Relaxed point defects in Bi2ZrO5 (Pnma)

Each is one defect in a periodic cell, named by the atoms that it adds and removes. Nearby atoms may have rearranged, and its site needn't be the most stable one. Unless it was free, the lattice is the bulk crystal's, which may come from another functional.

Co in place of one Zr atom (Bi32CoO80Zr15, charge +1, atomic moments summing to 1.9 μB), loosely relaxed in r2SCAN:
128
Lattice="0 0 -12.5591 9.9429 6.846 -6.2795 9.9429 -6.846 -6.2795" pbc="T T T"
Bi 16.622 -0.031 -22.089
O 14.84 1.723 -21.473
O 19.026 -0.213 -21.037
O 16.965 1.714 -19.888
O 14.048 -3.212 -19.761
O 14.078 -0.204 -19.832
O 14.07 3.627 -19.816
O 16.774 -1.702 -19.721
Zr 14.894 1.708 -19.234
Bi 18.19 0.016 -18.964
Bi 11.668 -3.442 -18.715
Bi 11.643 -0.012 -18.738
Bi 11.649 3.4 -18.712
Zr 14.933 -1.698 -18.464
O 9.973 -1.65 -18.315
O 9.97 5.063 -18.318
O 13.067 1.701 -17.993
O 15.745 0.207 -17.871
O 12.846 -1.679 -17.808
O 10.759 -3.609 -16.681
O 7.87 -1.675 -16.74
O 7.87 5.097 -16.741
O 8.077 -5.154 -16.578
O 10.808 0.215 -16.645
O 10.812 3.214 -16.634
O 8.088 1.689 -16.521
O 14.987 -1.753 -16.238
Zr 9.967 -1.697 -16.078
Zr 9.964 5.127 -16.078
Bi 6.681 -3.452 -15.834
Bi 16.657 -0.022 -15.818
Bi 6.721 3.382 -15.769
Bi 6.739 -0.022 -15.726
Bi 13.186 0.008 -15.604
Bi 13.186 3.468 -15.574
Bi 13.253 -3.453 -15.508
Zr 9.912 -5.141 -15.348
Zr 9.931 1.708 -15.291
O 14.841 1.723 -15.152
O 4.899 1.724 -15.092
O 9.082 -3.218 -14.77
O 11.78 -1.67 -14.799
O 11.783 5.137 -14.797
O 11.98 -5.133 -14.691
O 9.082 -0.203 -14.726
O 19.046 -0.205 -14.736
O 9.085 3.619 -14.738
O 12.016 1.709 -14.648
O 7.056 1.709 -13.589
O 16.983 1.712 -13.592
O 14.176 -3.451 -13.482
O 4.118 -0.212 -13.5
O 14.084 -0.249 -13.532
O 14.079 3.672 -13.517
O 6.835 -1.692 -13.44
O 16.762 -1.708 -13.39
O 9.85 -5.133 -13.123
O 9.898 1.712 -13.077
Zr 14.889 1.708 -12.952
Zr 4.951 1.71 -12.916
Bi 8.252 -3.408 -12.709
Bi 8.199 0.004 -12.61
Bi 18.161 0.024 -12.649
Bi 8.197 3.457 -12.648
Bi 1.727 -0.02 -12.461
Bi 11.653 -0.032 -12.491
Bi 11.651 3.399 -12.459
Bi 11.743 -3.476 -12.419
Zr 4.991 -1.717 -12.184
Zr 14.943 -1.745 -12.18
O 10.054 5.193 -12.051
O 10.054 -1.772 -12.043
O 3.073 1.694 -11.749
O 13.057 1.699 -11.739
O 5.903 3.258 -11.663
O 5.812 -3.626 -11.608
O 12.875 -1.75 -11.568
O 5.889 0.169 -11.645
O 15.76 0.194 -11.607
O 2.905 -1.742 -11.532
O 7.89 -1.702 -10.468
O 7.898 5.143 -10.473
O 10.828 -3.641 -10.364
O 0.807 0.189 -10.416
O 10.762 0.194 -10.402
O 10.76 3.232 -10.396
O 8.094 -5.149 -10.274
O 8.071 1.693 -10.263
O 5.042 -1.694 -9.956
O 14.998 -1.727 -9.969
Zr 9.956 -1.713 -9.809
Zr 9.959 5.148 -9.81
Bi 6.704 -3.438 -9.562
Bi 6.64 0.023 -9.504
O 4.917 1.733 -9.474
Bi 6.629 3.362 -9.536
Bi 13.211 -3.404 -9.285
Bi 13.172 0.022 -9.327
Bi 13.18 3.45 -9.303
Bi 3.314 0.081 -9.249
Zr 9.937 -5.137 -9.029
Zr 9.9 1.708 -9.044
O 11.793 -1.683 -8.574
O 11.798 5.141 -8.579
O 9.097 -3.218 -8.469
O 9.079 3.619 -8.454
O 12.009 -5.136 -8.369
O 9.069 -0.194 -8.443
O 11.984 1.711 -8.402
O 4.245 0.033 -7.213
O 6.686 1.704 -7.194
O 6.816 -1.688 -7.111
O 9.872 -5.127 -6.807
O 9.794 1.714 -6.822
Bi 8.218 -3.402 -6.399
Bi 8.158 0.024 -6.375
Bi 8.175 3.449 -6.406
Co 5.016 1.703 -6.263
Bi 1.78 -0.007 -6.173
Zr 4.999 -1.674 -5.893
O 5.825 -3.617 -5.342
O 2.932 -1.681 -5.282
O 3.305 1.703 -5.329
O 5.71 0.276 -5.225
O 5.72 3.141 -5.243
O 0.882 0.224 -4.099
O 5.053 -1.719 -3.683
Bi 3.274 0.029 -3.036

Co in place of one Zr atom (Bi32CoO80Zr15, charge +3), loosely relaxed in r2SCAN:
128
Lattice="0 0 -12.5591 9.9429 6.846 -6.2795 9.9429 -6.846 -6.2795" pbc="T T T"
Bi 16.608 -0.174 -22.01
O 14.809 1.762 -21.454
O 19.033 -0.227 -20.936
O 16.938 1.716 -19.89
O 14.055 -0.199 -19.808
O 14.054 3.635 -19.763
O 14.06 -3.242 -19.714
O 16.731 -1.643 -19.679
Zr 14.865 1.693 -19.2
Bi 11.605 -0.198 -18.835
Bi 18.063 0.162 -18.835
Bi 11.629 -3.625 -18.623
Bi 11.633 3.23 -18.614
Zr 14.906 -1.699 -18.418
O 9.939 5.017 -18.384
O 10.011 -1.741 -18.315
O 13.082 1.632 -17.906
O 12.828 -1.688 -17.786
O 15.781 0.227 -17.846
O 10.71 -3.641 -16.654
O 7.88 -1.678 -16.733
O 7.871 5.122 -16.733
O 10.794 0.186 -16.625
O 10.781 3.218 -16.596
O 8.054 -5.234 -16.543
O 8.092 1.601 -16.525
O 14.981 -1.663 -16.215
Zr 9.961 -1.712 -16.088
Zr 9.902 5.126 -16.081
Bi 6.699 -3.619 -15.818
Bi 6.696 3.214 -15.788
Bi 16.596 -0.086 -15.704
Bi 13.16 0.13 -15.732
Bi 6.811 -0.225 -15.48
Bi 13.21 3.567 -15.472
Bi 13.236 -3.326 -15.415
Zr 9.854 -5.15 -15.289
Zr 9.926 1.685 -15.281
O 14.863 1.688 -15.195
O 4.928 1.762 -15.178
O 11.916 -5.11 -14.763
O 9.033 -3.199 -14.779
O 11.8 -1.721 -14.784
O 11.742 5.189 -14.779
O 9.071 -0.204 -14.665
O 19.149 -0.209 -14.706
O 9.067 3.602 -14.744
O 12.01 1.732 -14.627
O 7.031 1.691 -13.554
O 16.987 1.684 -13.586
O 14.291 -3.333 -13.492
O 14.106 -0.262 -13.537
O 4.127 -0.214 -13.494
O 14.152 3.611 -13.476
O 6.823 -1.564 -13.435
O 16.829 -1.64 -13.397
O 9.814 -5.052 -13.074
Bi 1.901 -0.261 -13.083
O 9.915 1.764 -13.026
Zr 14.92 1.633 -12.933
Zr 4.953 1.689 -12.921
Bi 8.284 -3.272 -12.718
Bi 8.194 3.586 -12.705
Bi 11.689 -0.248 -12.574
Bi 18.276 0.126 -12.583
Bi 8.212 0.161 -12.416
Bi 11.625 3.128 -12.375
Bi 11.742 -3.655 -12.348
Zr 14.963 -1.716 -12.167
Zr 5 -1.695 -12.141
O 10.034 5.084 -12.085
O 10.034 -1.798 -12.025
O 3.106 1.583 -11.666
O 13.069 1.57 -11.684
O 5.828 -3.618 -11.628
O 12.882 -1.79 -11.553
O 2.885 -1.691 -11.573
O 15.758 0.175 -11.554
O 5.808 3.222 -11.585
O 5.843 0.211 -11.543
O 7.875 -1.673 -10.453
O 0.731 0.172 -10.387
O 10.768 0.199 -10.415
O 7.888 5.102 -10.44
O 8.103 -5.196 -10.296
O 10.86 -3.632 -10.331
O 8.082 1.677 -10.272
O 10.757 3.234 -10.349
O 14.967 -1.78 -9.928
O 5.03 -1.73 -9.931
Zr 9.946 -1.67 -9.777
Bi 2.888 0.157 -9.83
Zr 9.967 5.171 -9.82
Bi 6.694 -3.544 -9.599
Bi 6.756 3.355 -9.543
Bi 6.602 -0.148 -9.389
Bi 13.155 0.184 -9.393
Bi 13.201 -3.218 -9.177
Bi 13.228 3.592 -9.212
Zr 9.957 -5.149 -9.089
O 4.766 1.459 -8.974
Zr 9.889 1.683 -9.02
O 9.079 -3.215 -8.515
O 11.76 -1.6 -8.5
O 8.993 3.613 -8.488
O 11.742 5.153 -8.524
O 12.04 -5.247 -8.448
O 9.098 -0.175 -8.412
O 11.974 1.737 -8.371
O 4.534 0.755 -7.702
O 6.844 1.847 -7.218
O 6.789 -1.649 -7.127
O 9.895 -5.057 -6.848
O 9.766 1.806 -6.761
Bi 8.26 -3.306 -6.475
Bi 1.539 -0.27 -6.48
Co 5.138 1.871 -6.362
Bi 8.225 3.573 -6.418
Bi 8.018 0.173 -6.207
Zr 5.092 -1.807 -5.813
O 3.067 -1.446 -5.477
O 5.682 0.255 -5.39
O 5.843 -3.69 -5.294
O 3.392 1.751 -5.344
O 5.856 3.195 -5.249
O 0.866 0.192 -4.215
O 5.064 -1.744 -3.659
Bi 3.429 0.338 -3.611

Co in place of one Zr atom (Bi32CoO80Zr15, charge -3, atomic moments summing to 2.2 μB), loosely relaxed in r2SCAN:
128
Lattice="0 0 -12.5591 9.9429 6.846 -6.2795 9.9429 -6.846 -6.2795" pbc="T T T"
Bi 16.633 -0.01 -22.061
O 14.844 1.711 -21.458
O 19.047 -0.214 -21.015
O 16.972 1.715 -19.864
O 14.076 -3.217 -19.795
O 14.083 -0.209 -19.823
O 14.087 3.628 -19.818
O 16.767 -1.682 -19.708
Zr 14.89 1.708 -19.234
Bi 18.203 0.004 -18.933
Bi 11.619 -0.013 -18.76
Bi 11.683 -3.437 -18.7
Bi 11.616 3.403 -18.748
Zr 14.936 -1.699 -18.462
O 10.038 -1.751 -18.283
O 10.04 5.152 -18.281
O 13.048 1.699 -18.021
O 15.734 0.212 -17.867
O 12.863 -1.695 -17.82
O 7.893 -1.728 -16.721
O 10.771 0.214 -16.683
O 10.781 3.202 -16.673
O 7.893 5.145 -16.721
O 10.793 -3.647 -16.64
O 8.083 1.701 -16.557
O 8.094 -5.143 -16.543
O 14.979 -1.723 -16.233
Zr 9.98 -1.716 -16.081
Zr 9.98 5.134 -16.082
Bi 6.695 -3.449 -15.797
Bi 6.701 -0.034 -15.777
Bi 16.641 -0.016 -15.801
Bi 6.702 3.422 -15.8
Bi 13.184 0 -15.616
Bi 13.183 3.442 -15.603
Bi 13.266 -3.439 -15.522
Zr 9.938 -5.141 -15.31
Zr 9.912 1.707 -15.316
O 4.882 1.71 -15.166
O 14.841 1.713 -15.158
O 11.772 -1.648 -14.837
O 9.091 3.621 -14.755
O 11.771 5.08 -14.834
O 9.1 -3.22 -14.741
O 9.095 -0.207 -14.747
O 19.027 -0.21 -14.725
O 11.991 1.709 -14.683
O 12.01 -5.137 -14.623
O 7.029 1.714 -13.604
O 16.97 1.712 -13.582
O 14.029 -3.228 -13.48
O 4.135 -0.212 -13.522
O 14.063 -0.212 -13.534
O 14.063 3.635 -13.53
O 6.83 -1.733 -13.424
O 16.746 -1.683 -13.433
O 9.868 -5.138 -13.105
O 9.871 1.711 -13.1
Zr 4.952 1.707 -12.952
Zr 14.882 1.711 -12.951
Bi 8.263 -3.42 -12.663
Bi 18.162 0.009 -12.657
Bi 8.192 3.434 -12.665
Bi 8.196 -0.004 -12.647
Bi 11.648 -0.009 -12.476
Bi 11.649 3.425 -12.463
Bi 11.775 -3.46 -12.443
Bi 1.741 -0.02 -12.434
Zr 4.995 -1.721 -12.18
Zr 14.932 -1.725 -12.175
O 10.005 -1.691 -12.029
O 10.009 5.12 -12.029
O 3.141 1.697 -11.729
O 13.068 1.706 -11.722
O 5.792 -3.633 -11.587
O 5.858 0.182 -11.636
O 15.755 0.204 -11.597
O 5.859 3.244 -11.641
O 2.924 -1.729 -11.539
O 12.857 -1.697 -11.509
O 7.882 -1.726 -10.466
O 7.884 5.157 -10.468
O 10.781 -3.614 -10.351
O 0.841 0.218 -10.373
O 10.79 0.216 -10.385
O 10.791 3.216 -10.381
O 8.093 -5.138 -10.267
O 8.079 1.707 -10.301
O 5.037 -1.702 -9.95
O 14.977 -1.703 -9.943
Zr 9.947 -1.696 -9.819
Zr 9.947 5.129 -9.82
Bi 6.695 -3.419 -9.532
Bi 6.67 0.04 -9.514
Bi 6.659 3.37 -9.533
Bi 13.162 -3.41 -9.301
Bi 3.333 0.033 -9.251
Bi 13.173 0.009 -9.339
O 4.938 1.718 -9.257
Bi 13.173 3.444 -9.323
Zr 9.913 -5.133 -9.028
Zr 9.91 1.713 -9.026
O 11.78 -1.681 -8.56
O 11.779 5.122 -8.562
O 9.079 -3.207 -8.455
O 9.087 -0.193 -8.476
O 9.083 3.623 -8.483
O 11.992 -5.13 -8.377
O 11.989 1.715 -8.392
O 7.011 1.714 -7.345
O 6.806 -1.711 -7.152
O 4.097 -0.19 -7.204
O 9.858 -5.124 -6.813
O 9.876 1.723 -6.815
Bi 8.222 -3.397 -6.391
Bi 8.109 0.044 -6.379
Co 4.99 1.707 -6.351
Bi 8.116 3.411 -6.405
Bi 1.826 0.025 -6.178
Zr 4.991 -1.692 -5.893
O 5.81 -3.622 -5.322
O 5.918 0.144 -5.298
O 3.102 1.703 -5.296
O 5.91 3.283 -5.308
O 2.916 -1.728 -5.232
O 0.833 0.202 -4.08
O 5.032 -1.714 -3.663
Bi 3.222 0.016 -3.038

Co in place of one Zr atom (Bi32CoO80Zr15, charge -2, atomic moments summing to 2.9 μB), loosely relaxed in r2SCAN:
128
Lattice="0 0 -12.5591 9.9429 6.846 -6.2795 9.9429 -6.846 -6.2795" pbc="T T T"
Bi 16.629 -0.019 -22.073
O 14.843 1.717 -21.46
O 19.043 -0.214 -21.011
O 16.967 1.714 -19.864
O 14.071 -3.214 -19.793
O 14.088 -0.207 -19.825
O 14.084 3.631 -19.814
O 16.772 -1.683 -19.699
Zr 14.889 1.71 -19.228
Bi 18.203 0.01 -18.939
Bi 11.617 -0.012 -18.753
Bi 11.675 -3.436 -18.695
Bi 11.618 3.403 -18.738
Zr 14.933 -1.697 -18.457
O 10.035 -1.74 -18.285
O 10.034 5.144 -18.285
O 13.046 1.699 -18.013
O 15.734 0.213 -17.861
O 12.862 -1.691 -17.817
O 7.892 -1.726 -16.722
O 10.776 0.214 -16.677
O 10.783 3.205 -16.668
O 7.89 5.142 -16.724
O 10.782 -3.644 -16.646
O 8.085 1.697 -16.552
O 8.091 -5.145 -16.545
O 14.982 -1.734 -16.232
Zr 9.974 -1.713 -16.08
Zr 9.972 5.134 -16.082
Bi 6.689 -3.452 -15.808
Bi 6.698 -0.034 -15.784
Bi 16.643 -0.019 -15.798
Bi 6.693 3.41 -15.812
Bi 13.177 0.001 -15.609
Bi 13.176 3.448 -15.594
Bi 13.257 -3.439 -15.527
Zr 9.932 -5.14 -15.309
Zr 9.911 1.707 -15.309
O 4.887 1.714 -15.16
O 14.839 1.714 -15.159
O 11.773 -1.659 -14.842
O 11.771 5.096 -14.837
O 9.099 -3.218 -14.736
O 9.095 -0.206 -14.737
O 19.03 -0.208 -14.73
O 11.991 1.71 -14.678
O 9.09 3.621 -14.748
O 12.001 -5.133 -14.632
O 7.032 1.713 -13.6
O 16.971 1.711 -13.585
O 14.033 -3.229 -13.495
O 4.135 -0.213 -13.524
O 14.064 -0.213 -13.533
O 14.062 3.635 -13.526
O 6.835 -1.725 -13.411
O 16.752 -1.685 -13.434
O 9.862 -5.137 -13.102
O 9.876 1.714 -13.093
Zr 14.883 1.71 -12.952
Zr 4.952 1.708 -12.946
Bi 8.265 -3.416 -12.668
Bi 18.161 0.005 -12.657
Bi 8.197 3.444 -12.669
Bi 8.199 -0.004 -12.645
Bi 11.651 -0.019 -12.477
Bi 11.648 3.424 -12.462
Bi 11.775 -3.474 -12.445
Bi 1.734 -0.02 -12.427
Zr 4.993 -1.719 -12.173
Zr 14.932 -1.733 -12.184
O 10.008 -1.703 -12.03
O 10.016 5.13 -12.031
O 3.13 1.697 -11.734
O 13.06 1.703 -11.725
O 5.794 -3.632 -11.585
O 5.859 0.184 -11.633
O 15.753 0.201 -11.599
O 5.864 3.243 -11.643
O 2.922 -1.728 -11.533
O 12.859 -1.709 -11.512
O 7.885 -1.724 -10.463
O 7.889 5.154 -10.467
O 10.788 -3.618 -10.359
O 0.832 0.217 -10.376
O 10.791 0.211 -10.393
O 10.787 3.218 -10.388
O 8.089 -5.14 -10.263
O 8.082 1.704 -10.293
O 5.039 -1.695 -9.947
O 14.977 -1.703 -9.943
Zr 9.952 -1.7 -9.82
Zr 9.951 5.132 -9.821
Bi 6.694 -3.423 -9.53
Bi 6.669 0.042 -9.506
Bi 6.657 3.363 -9.53
Bi 13.177 -3.409 -9.299
Bi 3.325 0.042 -9.252
Bi 13.182 0.008 -9.332
O 4.943 1.721 -9.255
Bi 13.187 3.449 -9.315
Zr 9.918 -5.132 -9.028
Zr 9.915 1.711 -9.028
O 11.788 -1.688 -8.563
O 11.787 5.132 -8.566
O 9.084 -3.209 -8.458
O 9.092 -0.193 -8.473
O 9.09 3.622 -8.48
O 11.995 -5.131 -8.377
O 11.99 1.714 -8.392
O 6.997 1.711 -7.341
O 6.811 -1.711 -7.152
O 4.109 -0.187 -7.22
O 9.86 -5.126 -6.813
O 9.872 1.722 -6.814
Bi 8.222 -3.396 -6.394
Bi 8.11 0.047 -6.383
Co 4.999 1.704 -6.376
Bi 8.121 3.409 -6.412
Bi 1.819 0.032 -6.177
Zr 4.989 -1.688 -5.898
O 5.813 -3.623 -5.325
O 5.902 0.144 -5.288
O 3.108 1.704 -5.315
O 5.89 3.273 -5.305
O 2.918 -1.714 -5.235
O 0.84 0.206 -4.088
O 5.03 -1.725 -3.658
Bi 3.235 0.017 -3.036

Co in place of one Zr atom (Bi32CoO80Zr15, atomic moments summing to 1 μB), loosely relaxed in r2SCAN:
128
Lattice="0 0 -12.5591 9.9429 6.846 -6.2795 9.9429 -6.846 -6.2795" pbc="T T T"
Bi 16.626 -0.185 -21.997
O 14.798 1.774 -21.48
O 18.99 -0.215 -21.009
O 16.931 1.727 -19.894
O 14.073 -0.177 -19.843
O 14.068 3.654 -19.778
O 14.051 -3.206 -19.744
O 16.739 -1.594 -19.75
Zr 14.887 1.727 -19.226
Bi 11.746 -0.146 -18.872
Bi 18.133 0.195 -18.873
Bi 11.627 -3.601 -18.671
Bi 11.642 3.264 -18.641
Zr 14.933 -1.669 -18.461
O 9.926 4.983 -18.359
O 10.002 -1.696 -18.336
O 13.092 1.64 -17.97
O 12.874 -1.675 -17.803
O 15.754 0.246 -17.849
O 10.742 -3.642 -16.677
O 7.912 -1.705 -16.707
O 10.829 0.211 -16.674
O 7.859 5.104 -16.749
O 8.082 -5.201 -16.584
O 10.81 3.207 -16.612
O 8.109 1.606 -16.48
O 15.028 -1.735 -16.249
Zr 10.017 -1.692 -16.095
Zr 9.922 5.12 -16.118
Bi 6.685 -3.584 -15.855
Bi 16.626 -0.045 -15.757
Bi 6.685 3.202 -15.837
Bi 13.169 0.077 -15.672
Bi 13.25 3.542 -15.5
Bi 13.287 -3.421 -15.435
Bi 6.976 -0.205 -15.387
Zr 9.863 -5.14 -15.315
Zr 9.947 1.678 -15.266
O 14.83 1.688 -15.142
O 4.947 1.762 -15.117
O 11.78 5.226 -14.861
O 9.092 -3.198 -14.78
O 11.758 -1.637 -14.751
O 9.095 3.624 -14.78
O 11.951 -5.136 -14.746
O 9.141 -0.224 -14.733
O 19.129 -0.2 -14.698
O 12.013 1.691 -14.627
O 4.095 -0.213 -13.557
O 16.983 1.689 -13.577
O 14.191 -3.417 -13.481
O 14.079 -0.282 -13.536
O 7.057 1.698 -13.528
O 14.12 3.648 -13.492
O 6.807 -1.629 -13.433
O 16.778 -1.635 -13.384
O 9.852 -5.114 -13.119
Bi 1.859 -0.21 -13.037
O 9.901 1.783 -13.033
Zr 14.898 1.648 -12.939
Zr 4.943 1.704 -12.939
Bi 8.269 -3.188 -12.728
Bi 8.223 3.63 -12.749
Bi 11.578 -0.247 -12.623
Bi 18.201 0.099 -12.585
Bi 11.728 -3.619 -12.369
Bi 11.639 3.174 -12.394
Zr 4.999 -1.673 -12.158
Zr 14.936 -1.744 -12.2
O 10.084 -1.848 -12.061
Bi 8.057 0.293 -12.06
O 10.068 5.114 -12.122
O 3.064 1.573 -11.768
O 13.09 1.615 -11.667
O 5.899 3.284 -11.697
O 5.805 -3.576 -11.599
O 12.856 -1.785 -11.58
O 2.892 -1.664 -11.583
O 5.833 0.212 -11.64
O 15.741 0.176 -11.58
O 7.941 -1.771 -10.508
O 7.932 5.191 -10.487
O 0.774 0.18 -10.403
O 10.683 0.19 -10.443
O 10.771 3.246 -10.372
O 8.092 -5.148 -10.279
O 10.846 -3.631 -10.327
O 8.127 1.723 -10.338
O 14.974 -1.77 -9.965
O 4.96 -1.683 -9.891
Zr 9.931 -1.688 -9.773
Bi 2.909 0.14 -9.777
Zr 9.955 5.179 -9.842
Bi 6.766 -3.424 -9.596
Bi 6.641 3.331 -9.622
Bi 13.191 0.231 -9.488
O 4.917 1.794 -9.473
Bi 13.189 -3.205 -9.219
Bi 13.22 3.636 -9.248
Zr 9.96 -5.146 -9.072
Zr 9.913 1.699 -9.034
Bi 6.12 0.02 -8.897
O 9.071 -3.21 -8.481
O 11.789 -1.617 -8.545
O 9.075 3.622 -8.482
O 11.749 5.193 -8.536
O 12.022 -5.214 -8.428
O 9.141 -0.182 -8.361
O 11.966 1.704 -8.421
O 4.513 0.018 -7.297
O 6.832 -1.601 -7.06
O 6.703 1.567 -7.138
O 9.889 -5.055 -6.83
O 9.823 1.781 -6.792
Bi 8.232 -3.361 -6.42
Bi 1.664 -0.209 -6.364
Bi 8.23 3.557 -6.449
Bi 8.314 0.076 -6.245
Co 5.035 1.619 -6.232
Zr 5.031 -1.701 -5.844
O 3.326 1.626 -5.353
O 5.846 -3.642 -5.342
O 2.983 -1.6 -5.315
O 5.696 3.094 -5.25
O 5.532 0.258 -5.046
O 0.796 0.22 -4.225
O 5.039 -1.781 -3.631
Bi 3.559 0.263 -3.445

Co in place of one Zr atom (Bi32CoO80Zr15, charge +2, atomic moments summing to 1 μB), loosely relaxed in r2SCAN:
128
Lattice="0 0 -12.5591 9.9429 6.846 -6.2795 9.9429 -6.846 -6.2795" pbc="T T T"
Bi 16.612 -0.222 -21.973
O 14.805 1.778 -21.461
O 19.059 -0.224 -20.933
O 16.93 1.723 -19.888
O 14.074 -0.204 -19.825
O 14.054 -3.244 -19.718
O 16.726 -1.626 -19.702
O 14.052 3.634 -19.748
Zr 14.862 1.689 -19.202
Bi 11.583 -0.241 -18.887
Bi 18.058 0.211 -18.805
Bi 11.637 -3.657 -18.621
Bi 11.618 3.181 -18.611
Zr 14.905 -1.697 -18.427
O 10.027 5.05 -18.369
O 10.014 -1.765 -18.317
O 13.098 1.6 -17.884
O 12.839 -1.69 -17.789
O 15.779 0.225 -17.848
O 7.881 -1.671 -16.734
O 7.895 5.137 -16.736
O 8.088 -5.23 -16.565
O 10.744 -3.639 -16.635
O 10.803 0.184 -16.639
O 8.089 1.586 -16.552
O 10.77 3.204 -16.599
O 14.992 -1.684 -16.221
Zr 9.961 -1.707 -16.092
Zr 9.915 5.134 -16.095
Bi 6.703 -3.66 -15.831
Bi 13.145 0.179 -15.801
Bi 6.684 3.166 -15.805
Bi 16.591 -0.136 -15.672
Bi 13.215 3.591 -15.471
Bi 13.214 -3.299 -15.427
Bi 6.815 -0.286 -15.393
Zr 9.864 -5.148 -15.282
Zr 9.923 1.677 -15.276
O 14.851 1.702 -15.196
O 4.929 1.759 -15.167
O 9.04 -3.193 -14.781
O 11.788 -1.718 -14.779
O 9.066 3.598 -14.761
O 11.74 5.191 -14.779
O 11.926 -5.106 -14.742
O 9.082 -0.21 -14.682
O 19.145 -0.208 -14.709
O 12.001 1.73 -14.644
O 7.038 1.695 -13.551
O 16.976 1.691 -13.595
O 14.27 -3.339 -13.491
O 14.1 -0.255 -13.526
O 4.138 -0.218 -13.49
O 14.143 3.621 -13.47
O 6.813 -1.574 -13.438
O 16.79 -1.607 -13.423
O 9.815 -5.045 -13.066
Bi 1.834 -0.324 -13.024
O 9.914 1.769 -13.026
Zr 14.911 1.632 -12.94
Zr 4.947 1.677 -12.918
Bi 8.287 -3.227 -12.718
Bi 8.192 3.631 -12.729
Bi 11.701 -0.252 -12.614
Bi 18.224 0.172 -12.55
Bi 11.624 3.127 -12.365
Bi 11.729 -3.647 -12.348
Bi 8.213 0.247 -12.328
Zr 14.969 -1.7 -12.178
Zr 4.999 -1.684 -12.137
O 10.04 5.085 -12.065
O 10.047 -1.804 -12.031
O 13.075 1.572 -11.686
O 5.817 -3.619 -11.623
O 12.886 -1.781 -11.561
O 2.899 -1.673 -11.554
O 15.775 0.19 -11.558
O 3.141 1.599 -11.628
O 5.826 3.225 -11.602
O 5.868 0.215 -11.541
O 7.879 -1.678 -10.461
O 0.756 0.194 -10.385
O 10.783 0.198 -10.425
O 7.886 5.092 -10.435
O 8.116 -5.204 -10.308
O 10.857 -3.633 -10.333
O 8.112 1.67 -10.313
O 10.775 3.234 -10.34
O 14.992 -1.76 -9.937
O 5.032 -1.724 -9.916
Zr 9.953 -1.664 -9.788
Bi 2.9 0.166 -9.824
Zr 9.966 5.166 -9.811
Bi 6.694 -3.595 -9.607
Bi 6.756 3.327 -9.564
Bi 13.171 0.189 -9.426
Bi 6.628 -0.206 -9.335
Bi 13.201 -3.221 -9.187
Bi 13.233 3.589 -9.2
Zr 9.961 -5.148 -9.072
O 4.773 1.463 -8.959
Zr 9.91 1.668 -9.005
O 12.036 -5.203 -8.452
O 9.08 -3.21 -8.524
O 11.76 -1.608 -8.5
O 9.001 3.605 -8.504
O 11.729 5.147 -8.498
O 9.102 -0.186 -8.445
O 11.99 1.731 -8.38
O 4.548 0.766 -7.69
O 6.816 1.855 -7.201
O 6.763 -1.614 -7.129
O 9.878 -5.043 -6.841
O 9.809 1.784 -6.781
Bi 8.265 -3.258 -6.488
Bi 1.536 -0.267 -6.463
Co 5.09 1.87 -6.358
Bi 8.239 3.618 -6.424
Bi 7.971 0.247 -6.12
Zr 5.084 -1.809 -5.799
O 3.069 -1.446 -5.465
O 5.671 0.272 -5.397
O 5.835 -3.691 -5.299
O 3.39 1.729 -5.347
O 5.788 3.174 -5.241
O 0.889 0.192 -4.199
O 5.068 -1.744 -3.652
Bi 3.407 0.332 -3.553
